Relaxed structures: amorphous Si63Y37 oxynitride with 45% N

A learned potential made each cell by melting and quenching, and DFT then relaxed it at 0 K.

A cell of the glass, with its volume free (N27O32Si25Y15), relaxed in r2SCAN+rVV10:
99
Lattice="10.7324 0 0 0 10.7324 0 0 0 10.7324" pbc="T T T"
O 6.375 10.616 0.09
Si 9.263 4.336 0.237
Y 2.31 4.714 0.211
Si 1.025 0.115 0.276
O 10.31 0.878 0.339
Si 5.119 6.965 0.475
N 1.081 9.06 0.487
O 6.4 5.863 0.601
Y 9.595 7.937 0.732
Si 6.856 9.17 0.833
Y 8.207 1.18 1.004
N 0.096 4.015 1.049
O 6.647 2.677 1.11
O 3.888 6.21 1.321
N 5.484 8.356 1.395
N 8.198 9.531 1.743
N 1.717 0.346 1.828
O 4.299 2.08 1.79
Y 4.078 10.724 1.835
N 8.506 4.684 1.873
Si 6.96 5.324 2.061
Si 1.484 9.416 2.203
Si 5.613 2.81 2.365
Si 10.148 4.834 2.442
O 10.614 6.48 2.41
Y 0.345 2.086 2.528
O 2.624 4.43 2.545
N 5.528 4.508 2.644
Si 3.984 5.313 2.728
O 0.064 8.928 2.917
O 9.135 1.265 3.095
O 7.068 6.543 3.168
N 2.763 8.991 3.232
O 5.843 10.424 3.417
Si 10.696 7.475 3.749
Y 4.96 8.1 3.815
N 10.6 4.157 3.878
Y 8.205 10.012 3.904
N 6.1 2.389 3.969
O 3.747 0.947 4.058
N 4.031 6.048 4.236
Si 5.409 0.944 4.398
N 1.014 1.622 4.644
Si 7.736 6.996 4.611
N 9.281 7.551 4.581
Y 1.861 5.02 4.788
Si 2.694 1.849 4.941
N 1.225 7.312 4.884
O 6.811 8.281 4.944
Si 2.249 8.723 4.878
O 3.324 3.316 5.224
Y 5.378 4.394 5.22
Y 9.767 2.866 5.466
O 7.535 5.69 5.628
O 1.027 9.71 5.587
N 3.655 8.954 5.859
O 9.027 9.879 5.943
N 5.472 0.514 6.044
Si 0.988 0.571 6.033
N 2.638 0.937 6.41
O 0.76 3.726 6.504
Si 3.976 10.514 6.549
Y 10.354 8.118 6.639
N 7.95 1.675 6.684
O 5.504 6.222 6.924
Si 8.907 0.321 7.051
N 10.494 0.995 7.119
Si 6.315 1.626 7.105
O 5.403 3.009 7.138
O 2.461 5.48 7.191
Si 7.084 6.056 7.258
N 10.431 5.903 7.587
Si 0.996 4.869 7.662
Y 3.751 7.212 7.804
N 8.101 7.356 7.856
Y 3.289 2.668 8.129
N 4.093 0.161 8.204
O 7.356 4.783 8.158
O 8.481 10.173 8.41
O 6.055 9.291 8.515
N 2.238 8.825 8.622
Si 7.605 8.789 8.68
O 6.222 1.287 8.785
Si 9.525 6.572 8.843
O 1.318 3.841 8.962
Y 10.542 2.149 9.17
N 10.303 8.088 9.21
Si 2.841 10.288 9.172
Si 5.416 10.602 9.349
N 1.746 0.778 9.63
Y 6.4 3.609 9.674
O 4.726 7.003 9.679
Si 1.207 8.058 9.723
O 4.079 3.686 9.79
N 8.696 2.981 10.127
O 1.752 6.567 10.057
N 9.228 5.886 10.315
O 7.618 8.381 10.277
O 4.036 10.199 10.396

A cell of the glass, with its volume free (N27O34Si26Y15), relaxed in r2SCAN+rVV10:
102
Lattice="10.9539 0 0 0 10.9539 0 0 0 10.9539" pbc="T T T"
O 4.967 8.289 0.211
N 2.202 8.47 0.327
O 2.388 0.198 0.396
O 8.513 2.198 0.565
N 8.252 10.521 0.608
N 7.445 7.766 0.88
O 5.483 5.868 0.96
Si 8.449 3.849 1.115
Si 5.616 4.254 1.142
Si 5.867 7.375 1.201
Si 2.485 9.783 1.311
Si 8.974 0.897 1.42
Si 0.491 4.195 1.455
Si 8.432 8.963 1.475
N 1.469 2.776 1.578
N 10.073 8.681 1.587
Y 5.842 10.833 1.573
O 10.539 0.943 1.67
O 4.242 3.856 1.942
N 9.863 4.215 2.001
N 7.023 3.861 2.09
O 3.908 9.858 2.096
N 1.7 5.19 2.228
Si 2.701 3.707 2.342
O 1.387 9.732 2.6
O 5.556 7.783 2.77
O 8.192 0.916 2.89
Si 10.926 8.905 2.985
O 5.065 1.295 3.119
N 7.696 9.332 3.073
Y 1.019 1.095 3.373
Si 1.517 6.163 3.641
O 0.308 7.394 3.675
Si 6.869 8 3.786
N 2.781 2.9 3.882
Y 9.169 5.002 3.999
O 2.86 6.944 4.023
Si 8.483 10.583 3.968
O 7.57 6.602 4.142
Y 3.897 8.764 4.092
N 10.174 10.086 4.127
Y 6.734 2.544 4.161
Si 3.89 1.519 4.271
N 2.911 0.137 4.523
O 8.642 3.109 4.84
N 0.883 5.059 4.831
Si 1.691 3.553 5.126
O 6.046 8.451 5.104
O 7.74 0.219 5.258
N 0.712 2.127 5.478
N 4.852 2.028 5.609
O 5.395 4.554 5.886
Si 10.525 9.689 5.865
O 9.16 5.522 6.103
N 1.185 9.362 6.082
Si 2.536 10.355 6.083
O 9.588 8.378 6.193
Y 6.347 6.48 6.312
O 3.819 9.312 6.254
Y 0.139 6.745 6.474
Y 9.687 2.008 6.644
N 2.611 3.413 6.585
Si 4.393 3.615 6.791
O 9.873 10.854 6.765
Si 4.712 1.079 7.014
Si 1.671 1.938 7.005
N 2.888 0.691 7.221
O 4.402 7.194 7.215
Y 7.756 9.968 7.301
Si 8.801 4.892 7.564
N 5.516 10.692 7.584
O 8.284 3.348 7.684
O 1.9 6.318 7.708
Si 4.809 9.036 7.661
O 6.372 8.302 7.898
O 7.517 5.794 8.014
N 4.984 2.435 8.098
N 4.023 4.703 8.236
Si 3.473 6.299 8.17
N 0.584 2.226 8.261
N 10.276 5.166 8.36
Y 1.511 4.25 8.649
O 8.279 0.678 8.908
N 3.769 9.199 9.009
N 8.89 9.003 9.211
Si 4.354 3.475 9.402
Y 7.21 2.546 9.515
Y 3.926 0.423 9.572
Y 7.712 7.259 9.645
O 2.912 2.769 9.842
O 3.447 6.628 9.768
Si 8.963 10.514 9.894
Si 9.919 5.165 10.041
O 10.563 10.796 10.167
Si 3.541 8.164 10.301
O 9.937 6.719 10.449
N 5.533 3.636 10.54
N 8.441 4.495 10.488
Y 0.051 8.549 10.457
Y 0.847 1.604 10.624
O 5.649 0.755 10.712
O 0.347 4.393 10.707

A cell of the glass, with its volume free (N27O32Si25Y15), relaxed in r2SCAN+rVV10:
99
Lattice="10.7314 0 0 0 10.7314 0 0 0 10.7314" pbc="T T T"
Y 0.464 8.242 0.088
O 6.953 7.115 0.382
O 6.209 4.814 0.483
N 0.995 10.437 0.47
Si 2.527 0.524 0.555
Si 8.567 1.48 0.564
N 2.203 2.284 0.648
O 4.897 2.577 0.553
N 2.042 6.509 0.589
Si 8.569 6.687 0.71
Si 3.674 7 0.777
N 10.147 2.137 0.933
Si 0.779 3.118 0.992
O 7.627 2.71 1.079
Si 6.146 3.332 1.205
N 9.275 8.115 1.158
O 3.885 8.519 1.193
Si 4.908 9.843 1.447
N 8.936 0.07 1.47
Si 10.616 0.503 1.492
N 3.529 0.145 1.905
O 8.658 5.486 1.884
O 4.137 6.129 2.063
Y 3.638 2.356 2.542
O 0.802 3.804 2.471
N 6.155 9.632 2.669
N 5.772 3.56 2.846
Y 1.999 5.64 2.824
O 0.624 0.801 2.924
Y 6.09 5.867 2.891
Y 8.414 9.235 3.082
Si 9.114 5.96 3.436
O 10.612 6.709 3.405
Y 9.753 2.463 3.685
O 3.285 4.19 3.732
O 7.894 7.035 3.665
N 4.976 1.05 4.159
Si 5.989 2.536 4.232
Si 5.635 10.181 4.188
Y 2.19 10.479 4.191
N 7.582 2.194 4.434
N 9.203 4.671 4.485
O 2.204 6.936 4.523
N 9.218 0.239 4.581
O 4.609 8.882 4.638
Si 0.65 7.36 4.796
N 0.553 9.03 4.755
O 2.404 1.9 4.926
N 4.998 5.93 5.006
Si 4.088 4.488 5.107
Si 7.901 0.886 5.441
Si 4.952 7.525 5.535
N 5.221 3.316 5.626
Si 10.101 9.924 5.629
N 6.674 10.338 5.64
Si 10.012 4.811 5.989
Si 1.863 2.854 6.136
N 0.126 3.144 6.06
O 2.702 4.382 6.125
N 0.195 6.33 6.116
N 8.983 8.727 6.134
O 6.435 7.721 6.159
O 3.013 10.211 6.311
Y 4.419 1.21 6.444
Si 7.387 8.998 6.605
N 0.118 0.328 6.69
O 3.822 7.627 6.745
Y 6.872 4.698 6.892
N 8.29 1.516 7.026
Si 10.052 1.777 7.085
Y 2.136 6.264 7.296
N 9.029 4.956 7.354
Si 3.354 9.081 7.414
O 2.586 2.223 7.473
Y 9.486 7.271 7.917
O 2.043 8.645 8.235
O 7.458 8.886 8.227
O 4.678 9.543 8.185
N 5.555 1.278 8.464
Si 7.236 1.7 8.491
O 10.522 2.203 8.588
O 6.417 5.877 8.624
O 7.192 3.344 8.653
Y 0.94 10.688 8.707
O 0.7 6.434 9.019
O 2.666 4.799 9.092
O 10.131 9.06 9.176
Y 9.231 3.93 9.32
Si 4.86 10.685 9.386
Y 3.587 2.714 9.488
N 3.215 0.426 9.718
N 8.15 1.042 9.752
Si 1.553 5.497 10.047
O 9.022 6.053 10.029
Si 6.056 6.084 10.145
O 4.532 6.624 10.19
Y 7.926 9.521 10.266
O 0.528 4.337 10.612
N 5.708 10.125 10.713

A cell of the glass, with its volume free (N27O34Si26Y15), relaxed in r2SCAN+rVV10:
102
Lattice="10.8328 0 0 0 10.8328 0 0 0 10.8328" pbc="T T T"
Si 5.555 1.176 0.117
N 9.971 10.587 0.288
O 1.8 6.93 0.586
O 10.381 5.201 0.714
Si 9.29 6.424 0.704
Si 9.133 9.244 0.666
N 10.178 7.944 0.947
Si 6.963 3.651 1.031
Y 3.974 4.192 1.044
O 6.158 5.095 1.045
N 5.672 2.511 1.146
N 5.352 10.627 1.191
O 6.062 7.971 1.364
N 1.862 9.572 1.447
Si 1.332 0.388 1.459
Si 1.031 8.053 1.476
Y 9.191 1.339 1.823
Si 6.37 9.469 1.837
O 0.041 2.822 1.871
O 8.086 9.717 1.962
O 8.521 6.26 2.145
O 1.955 4.544 2.245
N 2.377 1.542 2.294
N 8.114 3.286 2.268
O 4.014 6.047 2.41
O 0.179 0.32 2.743
Si 1.455 2.967 2.741
Y 9.88 4.633 2.901
Y 4.569 1.228 2.96
Si 2.553 5.933 3.049
Y 6.255 6.407 2.995
N 1.457 7.313 3.048
O 4.073 3.354 3.343
O 6.246 9.326 3.505
O 6.523 4.401 3.733
O 8.552 1.407 3.898
Y 1.785 9.89 3.864
Si 7.637 2.908 3.991
O 10.484 8.692 4.1
O 3.938 10.101 4.093
N 0.829 3.357 4.306
Si 5.238 3.655 4.429
Y 8.399 8.977 4.376
N 6.118 2.144 4.576
O 7.633 7.044 4.577
Si 0.574 7.424 4.584
Si 5.035 9.019 4.644
N 2.528 5.606 4.709
N 4.64 7.444 4.919
N 10.706 5.937 5.011
Y 10.471 1.518 5.129
N 8.558 3.69 5.301
Si 1.156 4.739 5.273
Si 3.946 6.042 5.615
N 4.883 4.61 5.741
N 1.607 0.336 5.828
O 1.43 8.402 5.772
O 8.888 10.602 5.885
O 5.766 9.59 6
Y 8.665 6.009 6.13
Y 6.565 0.765 6.314
O 8.981 8.139 6.628
O 4.364 1.394 6.767
Si 1.383 9.747 6.83
O 1.409 4.485 6.875
O 10.186 2.293 7.003
Si 8.857 3.203 6.971
Si 2.854 0.826 7.073
N 3.465 6.384 7.203
Si 9.215 9.625 7.16
Y 4.334 8.412 7.487
Y 5.381 3.651 7.645
N 7.513 2.328 7.717
O 10.774 9.798 7.685
Si 2.589 5.115 7.836
N 2.795 10.044 7.758
N 9.132 4.587 8.022
O 2.11 1.784 8.203
O 8.065 10.15 8.181
O 3.507 3.945 8.44
O 6.527 5.408 8.491
O 1.674 5.715 9.126
Si 7.96 4.968 9.219
N 5.6 9.11 9.243
Si 7.989 2.078 9.374
O 2.99 8.055 9.405
Si 7.037 9.949 9.46
N 9.714 2.008 9.667
Si 2.616 1.966 9.766
Y 0.097 4.071 9.774
Si 10.668 0.724 10.026
N 4.139 1.294 10.015
N 7.016 0.779 10.057
Si 2.652 6.663 10.087
N 7.612 3.544 10.229
N 8.326 6.297 10.179
Y 6.107 6.933 10.26
Y 3.506 9.909 10.345
O 4.033 5.906 10.419
O 7.929 8.948 10.438
N 1.452 0.804 10.524
O 2.14 3.333 10.514

A cell of the glass, with its volume free (N27O32Si25Y15), relaxed in r2SCAN+rVV10:
99
Lattice="10.8061 0 0 0 10.8061 0 0 0 10.8061" pbc="T T T"
Y 10.113 0.451 0.032
N 7.766 0.098 0.129
O 7.427 2.919 0.078
O 7.86 8.098 0.292
O 9.757 5.391 0.638
O 10.565 9.24 0.639
Si 3.986 1.383 0.761
O 2.96 2.718 0.887
Si 6.171 3.544 0.942
Y 0.013 3.477 1.085
O 4.549 7.131 1.114
Y 2.316 6.545 1.434
N 5.443 2.043 1.487
Y 9.559 7.521 1.53
N 3.86 10.749 1.67
O 9.915 1.548 1.935
N 6.802 4.829 1.932
N 1.53 4.479 2.32
Si 2.767 3.382 2.435
O 0.566 7.036 2.397
Y 6.235 10.78 2.361
O 4.111 4.195 2.938
Si 3.163 0.257 3.228
N 9.295 3.779 3.212
Y 5.12 6.194 3.213
O 7.553 1.524 3.325
Si 9.11 2.082 3.265
Si 7.895 4.731 3.265
N 2.551 1.951 3.403
O 3.293 7.305 3.446
O 8.647 6.295 3.463
O 9.071 8.768 3.628
N 1.983 9.904 3.612
Y 5.463 2.659 3.892
Y 0.319 5.463 3.917
N 6.38 7.962 3.946
N 4.663 0.36 4.171
Si 8.024 7.667 4.193
Si 2.554 8.468 4.336
O 9.911 1.421 4.554
N 6.82 4.601 4.59
Y 10.793 9.688 4.769
N 1.148 7.663 4.926
Si 2.191 2.442 5.044
N 1.399 3.932 5.174
O 3.773 2.868 5.524
Si 6.242 8.221 5.688
N 3.516 9.093 5.672
Si 4.666 10.411 5.714
O 7.851 7.508 5.873
N 1.437 1.252 6.033
N 6.272 9.844 6.035
Si 10.562 1.504 6.094
N 6.314 2.456 6.212
Si 6.839 4.077 6.202
Si 0.904 7.305 6.529
O 0.157 5.747 6.65
N 9.738 0.134 6.72
Si 0.823 4.147 6.726
N 5.143 7.384 6.709
Si 4.677 2.375 6.778
N 10.428 8.346 6.94
N 10.359 2.963 6.989
O 5.651 4.835 7.033
Y 7.453 0.584 7.054
N 4.395 0.674 7.067
Si 3.627 8.197 7.13
O 8.167 4.331 7.169
O 2.337 7.151 7.297
Si 5.598 6.233 7.839
Y 9.01 6.694 7.769
Si 10.06 9.718 7.872
O 1.795 3.881 7.973
Si 9.185 3.369 8.142
N 4.217 2.752 8.361
O 3.624 9.12 8.41
Y 1.744 1.426 8.505
O 7.017 6.494 8.608
Si 4.631 1.129 8.729
O 8.472 9.449 8.668
N 8.645 1.949 8.85
O 6.252 1.025 9.024
O 9.812 4.692 8.979
O 4.507 6.226 9.036
N 0.432 10.035 9.063
Y 3.32 4.433 9.499
N 10.417 7.259 9.595
O 5.964 9.019 9.885
N 3.666 0.698 10.007
Si 7.489 1.546 10.013
Si 10.627 5.681 10.081
Si 0.531 8.629 10.094
Si 7.513 9.384 10.127
O 0.595 2.068 10.218
O 1.336 5.184 10.422
Y 3.886 9.198 10.519
Y 6.175 6.484 10.726
O 1.976 8.135 10.662
O 5.195 4.381 10.759

A cell of the glass, with its volume free (N27O34Si26Y15), relaxed in r2SCAN+rVV10:
102
Lattice="10.961 0 0 0 10.961 0 0 0 10.961" pbc="T T T"
N 8.982 1.941 0.178
Y 5.965 9.153 0.164
Si 8.227 0.395 0.393
N 6.463 2.785 0.54
Si 2.56 9.212 0.528
O 3.401 4.51 0.577
N 1.475 7.756 0.553
N 8.641 4.723 0.791
Si 10.439 5.048 0.93
O 5.86 5.35 0.866
O 4.183 1.327 0.981
O 0.422 3.702 1.012
N 7.432 7.534 0.965
Y 0.056 0.99 1.067
Si 8.096 3.034 1.099
O 6.678 0.233 1.225
O 3.933 8.596 1.234
Si 7.383 5.852 1.292
O 1.679 10.234 1.429
Si 5.716 1.577 1.5
O 9.222 10.601 1.46
O 10.856 6.099 2.12
Si 1.279 7.046 2.204
Y 4.638 6.822 2.308
O 1.691 1.597 2.517
Y 2.509 3.706 2.45
O 8.206 2.816 2.64
Si 7.499 7.803 2.681
N 2.599 6.028 2.815
O 6.125 8.733 2.869
O 5.742 1.974 3.041
N 7.051 6.132 3.029
O 10.289 1.189 3.509
O 8.717 8.346 3.515
O 4.265 10.517 3.498
N 1.297 8.046 3.588
Y 2.23 10.15 3.585
Si 0.79 1.84 3.851
O 0.662 3.447 3.91
Y 9.119 10.328 4.004
O 3.831 3.237 4.139
Si 5.07 9.271 4.1
Si 2.589 7.055 4.297
N 4.109 7.865 4.323
Si 5.379 2.822 4.38
O 9.015 4.904 4.429
Y 8.717 2.716 4.619
Si 7.45 5.38 4.564
O 7.718 0.774 4.91
N 6.577 3.904 4.926
N 1.511 0.906 5.022
Y 0.079 5.08 5.231
N 5.985 9.765 5.415
O 5.336 1.61 5.605
N 2.177 6.135 5.669
Si 6.435 0.353 5.819
N 7.327 6.393 5.923
O 1.54 9.522 6.105
O 10.094 10.494 6.116
Si 0.73 10.906 6.208
Y 3.174 1.879 6.478
O 9.936 3.146 6.452
O 10.179 6.572 6.616
N 1.538 3.68 6.661
O 4.079 4.041 6.7
Si 2.693 4.917 6.809
Y 6.087 8.157 6.937
Si 8.608 6.671 7.062
Y 1.239 7.704 7.237
Si 0.305 2.762 7.29
Y 6.17 4.576 7.328
O 6.963 0.39 7.384
N 0.891 1.084 7.487
O 3.604 0.044 7.591
O 8.247 8.194 7.618
O 5.113 6.419 7.786
O 8.258 5.519 8.189
N 3.22 8.268 8.197
N 2.499 5.687 8.355
Y 9.511 9.854 8.475
Si 3.846 9.755 8.595
Si 3.779 6.771 8.665
O 7.26 2.937 8.756
N 5.562 9.488 8.843
Si 6.399 0.014 8.891
N 0.086 2.899 8.983
N 0.009 8.318 9.043
Si 0.9 1.343 9.191
Y 9.124 3.929 9.352
N 5.046 4.06 9.424
N 5.276 1.193 9.554
Si 6.013 2.746 9.811
O 10.955 0.222 9.92
Y 1.768 4.166 9.924
N 7.762 10.578 9.901
N 2.326 1.843 9.982
O 4.337 6.603 10.242
N 3.32 10.184 10.235
Si 0.374 7.316 10.267
Si 3.7 0.926 10.389
N 10.839 5.71 10.37
Si 4.698 5.038 10.686
